Relaxed structures: P42/mnm IrO2(101) on P63/mmc Tm(10-10)

4 cells of IrO2(101) on 5 of Tm(10-10), with [10-1] along [0001]; the film is strained by +0.3% and −0.8% in the plane and +0.1% along its normal. The learned potential PET-MAD placed the film on the substrate, for up to three pairs of terminations. DFT then relaxed up to 6 Å on each side of the interface, with the rest of the substrate held and the rest of the film rigid, and the same atoms of each slab alone.

The interface (40 Ir, 80 O and 40 Tm atoms), relaxed in r2SCAN+rVV10:
160
Lattice="0 5.4914 0 -17.7393 0 0 0 0 38.4" pbc="T T F"
Tm -15.977 4.117 7.37
Tm -12.429 4.117 7.37
Tm -8.881 4.117 7.37
Tm -5.333 4.117 7.37
Tm -1.786 4.117 7.37
Tm -14.204 1.368 8.525
Tm -10.656 1.368 8.525
Tm -7.108 1.368 8.525
Tm -3.56 1.368 8.525
Tm -0.012 1.368 8.525
Tm -14.198 4.117 10.501
Tm -10.65 4.117 10.501
Tm -7.102 4.117 10.501
Tm -3.554 4.117 10.501
Tm -0.006 4.117 10.501
Tm -15.97 1.37 11.608
Tm -12.423 1.37 11.608
Tm -8.875 1.37 11.608
Tm -5.327 1.37 11.608
Tm -1.779 1.37 11.608
Tm -5.209 4.134 13.542
Tm -12.51 4.032 13.746
Tm -8.9 4.096 13.708
Tm -16.008 4.108 13.831
Tm -1.758 4.128 13.819
Tm -10.905 1.244 14.311
Tm -6.8 1.409 14.294
Tm -14.223 1.328 14.473
Tm -0.024 1.382 14.53
Tm -3.561 1.386 14.598
Tm -7.052 4.258 16.34
Tm -8.795 1.561 16.369
Tm -4.08 4.217 17.295
Tm -0.181 4.193 17.311
Tm -13.843 4.198 17.438
Tm -11.696 1.496 17.549
Tm -15.655 1.458 17.627
Tm -1.977 1.38 17.694
Tm -9.75 4.208 17.747
Tm -6.168 1.406 17.796
O -8.204 0.277 18.107
O -7.709 3.032 18.089
O -17.322 0.414 18.426
O -3.822 0.482 18.448
O -16.444 3.221 18.444
O -12.142 3.335 18.438
O -13.02 0.325 18.619
O -2.95 3.059 18.602
Ir -9.187 1.985 19.199
Ir -6.719 4.692 19.204
Ir -13.622 2.141 19.346
Ir -15.729 4.867 19.326
Ir -4.526 2.142 19.43
Ir -0.185 2.142 19.36
Ir -2.298 4.809 19.352
Ir -11.389 4.919 19.429
O -6.091 0.987 20.094
O -9.794 3.778 20.06
O -1.625 1.027 20.207
O -15.038 1.05 20.196
O -14.296 3.809 20.213
O -0.897 3.766 20.236
O -10.537 1.016 20.256
O -5.368 3.727 20.25
O -8.187 2.332 21.229
O -7.721 5.075 21.224
O -17.055 2.341 21.383
O -12.647 2.34 21.358
O -3.74 2.329 21.416
O -16.596 5.089 21.373
O -12.168 5.089 21.422
O -3.262 5.072 21.355
Ir -6.885 1.166 22.015
Ir -9.024 3.919 22.013
Ir -15.746 1.184 22.091
Ir -11.299 1.206 22.099
Ir -2.413 1.175 22.09
Ir -13.502 3.934 22.091
Ir -4.612 3.94 22.097
Ir -0.163 3.932 22.099
O -14.376 0.029 22.888
O -9.905 0.033 22.858
O -5.503 0.037 22.86
O -1.049 0.025 22.883
O -14.863 2.773 22.879
O -10.408 2.794 22.859
O -6.004 2.771 22.86
O -1.537 2.769 22.889
O -7.705 1.384 23.835
O -8.207 4.13 23.835
O -16.56 1.373 23.878
O -12.126 1.378 23.873
O -3.245 1.365 23.875
O -17.086 4.122 23.878
O -12.666 4.111 23.874
O -3.785 4.123 23.871
Ir -13.5 0.239 24.659
Ir -9.065 0.239 24.659
Ir -4.63 0.239 24.659
Ir -0.195 0.239 24.659
Ir -15.715 2.985 24.659
Ir -11.281 2.985 24.659
Ir -6.846 2.985 24.659
Ir -2.411 2.985 24.659
O -14.392 1.819 25.48
O -9.957 1.819 25.48
O -5.522 1.819 25.48
O -1.087 1.819 25.48
O -14.822 4.563 25.482
O -10.387 4.563 25.482
O -5.952 4.563 25.482
O -1.517 4.563 25.482
O -17.067 0.459 26.436
O -12.632 0.459 26.436
O -8.197 0.459 26.436
O -3.763 0.459 26.436
O -16.587 3.205 26.435
O -12.152 3.205 26.435
O -7.717 3.205 26.435
O -3.282 3.205 26.435
Ir -13.483 2.058 27.261
Ir -9.048 2.058 27.261
Ir -4.613 2.058 27.261
Ir -0.178 2.058 27.261
Ir -15.735 4.803 27.261
Ir -11.301 4.803 27.261
Ir -6.866 4.803 27.261
Ir -2.431 4.803 27.261
O -14.864 0.916 28.037
O -10.429 0.916 28.037
O -5.994 0.916 28.037
O -1.559 0.916 28.037
O -14.349 3.666 28.035
O -9.914 3.666 28.035
O -5.479 3.666 28.035
O -1.044 3.666 28.035
O -17.058 2.308 29.047
O -12.623 2.308 29.047
O -8.188 2.308 29.047
O -3.753 2.308 29.047
O -16.6 5.054 29.045
O -12.165 5.054 29.045
O -7.73 5.054 29.045
O -3.296 5.054 29.045
Ir -15.601 1.188 29.83
Ir -11.166 1.188 29.83
Ir -6.731 1.188 29.83
Ir -2.297 1.188 29.83
Ir -13.619 3.934 29.83
Ir -9.184 3.934 29.83
Ir -4.749 3.934 29.83
Ir -0.314 3.934 29.83
O -14.85 2.72 30.643
O -10.416 2.72 30.643
O -5.981 2.72 30.643
O -1.546 2.72 30.643
O -14.371 5.467 30.641
O -9.936 5.467 30.641
O -5.501 5.467 30.641
O -1.066 5.467 30.641

The strained slab of P42/mnm IrO2(101) alone (40 Ir and 80 O atoms), relaxed in r2SCAN+rVV10:
120
Lattice="0 5.4914 0 -17.7393 0 0 0 0 25.6" pbc="T T F"
O -17.071 0.52 6.871
O -12.636 0.52 6.871
O -8.201 0.52 6.871
O -3.766 0.52 6.871
O -16.603 3.265 6.872
O -12.169 3.265 6.872
O -7.734 3.265 6.872
O -3.299 3.265 6.872
Ir -13.406 2.042 7.646
Ir -8.972 2.042 7.646
Ir -4.537 2.042 7.646
Ir -0.102 2.042 7.646
Ir -15.833 4.788 7.646
Ir -11.398 4.788 7.646
Ir -6.964 4.788 7.646
Ir -2.529 4.788 7.646
O -14.852 0.927 8.411
O -10.418 0.927 8.411
O -5.983 0.926 8.411
O -1.548 0.927 8.411
O -14.387 3.672 8.411
O -9.953 3.672 8.411
O -5.518 3.672 8.411
O -1.083 3.672 8.411
O -17.098 2.325 9.438
O -12.663 2.325 9.438
O -8.228 2.325 9.438
O -3.793 2.325 9.438
O -16.576 5.071 9.438
O -12.141 5.071 9.438
O -7.707 5.071 9.437
O -3.272 5.071 9.438
Ir -15.709 1.18 10.201
Ir -11.274 1.18 10.201
Ir -6.839 1.18 10.201
Ir -2.404 1.18 10.201
Ir -13.53 3.926 10.201
Ir -9.096 3.926 10.201
Ir -4.661 3.926 10.201
Ir -0.226 3.926 10.201
O -14.37 0.035 11.025
O -9.935 0.035 11.025
O -5.5 0.035 11.025
O -1.065 0.035 11.025
O -14.869 2.781 11.025
O -10.434 2.781 11.025
O -6 2.781 11.025
O -1.565 2.781 11.025
O -16.592 1.396 11.989
O -12.157 1.396 11.989
O -7.722 1.396 11.989
O -3.287 1.396 11.989
O -17.082 4.142 11.989
O -12.647 4.142 11.989
O -8.213 4.142 11.989
O -3.778 4.142 11.989
Ir -13.512 0.245 12.8
Ir -9.077 0.245 12.8
Ir -4.642 0.245 12.8
Ir -0.207 0.245 12.8
Ir -15.727 2.991 12.8
Ir -11.293 2.991 12.8
Ir -6.858 2.991 12.8
Ir -2.423 2.991 12.8
O -14.404 1.825 13.621
O -9.969 1.825 13.621
O -5.534 1.825 13.621
O -1.099 1.825 13.621
O -14.834 4.569 13.623
O -10.399 4.569 13.623
O -5.964 4.569 13.623
O -1.529 4.569 13.623
O -17.079 0.465 14.577
O -12.644 0.465 14.577
O -8.209 0.465 14.577
O -3.775 0.465 14.577
O -16.599 3.211 14.576
O -12.164 3.211 14.576
O -7.729 3.211 14.576
O -3.294 3.211 14.576
Ir -13.495 2.064 15.402
Ir -9.06 2.064 15.402
Ir -4.625 2.064 15.402
Ir -0.19 2.064 15.402
Ir -15.747 4.809 15.402
Ir -11.313 4.809 15.402
Ir -6.878 4.809 15.402
Ir -2.443 4.809 15.402
O -14.876 0.923 16.178
O -10.441 0.923 16.178
O -6.006 0.923 16.178
O -1.571 0.923 16.178
O -14.361 3.672 16.176
O -9.926 3.672 16.176
O -5.491 3.672 16.176
O -1.056 3.672 16.176
O -17.07 2.314 17.188
O -12.635 2.314 17.188
O -8.2 2.314 17.188
O -3.765 2.314 17.188
O -16.612 5.06 17.186
O -12.177 5.06 17.186
O -7.742 5.06 17.186
O -3.308 5.06 17.186
Ir -15.613 1.195 17.971
Ir -11.178 1.195 17.971
Ir -6.744 1.195 17.971
Ir -2.309 1.195 17.971
Ir -13.631 3.94 17.971
Ir -9.196 3.94 17.971
Ir -4.761 3.94 17.971
Ir -0.326 3.94 17.971
O -14.862 2.726 18.785
O -10.428 2.726 18.785
O -5.993 2.726 18.785
O -1.558 2.726 18.785
O -14.383 5.473 18.782
O -9.948 5.473 18.782
O -5.513 5.473 18.782
O -1.078 5.473 18.782
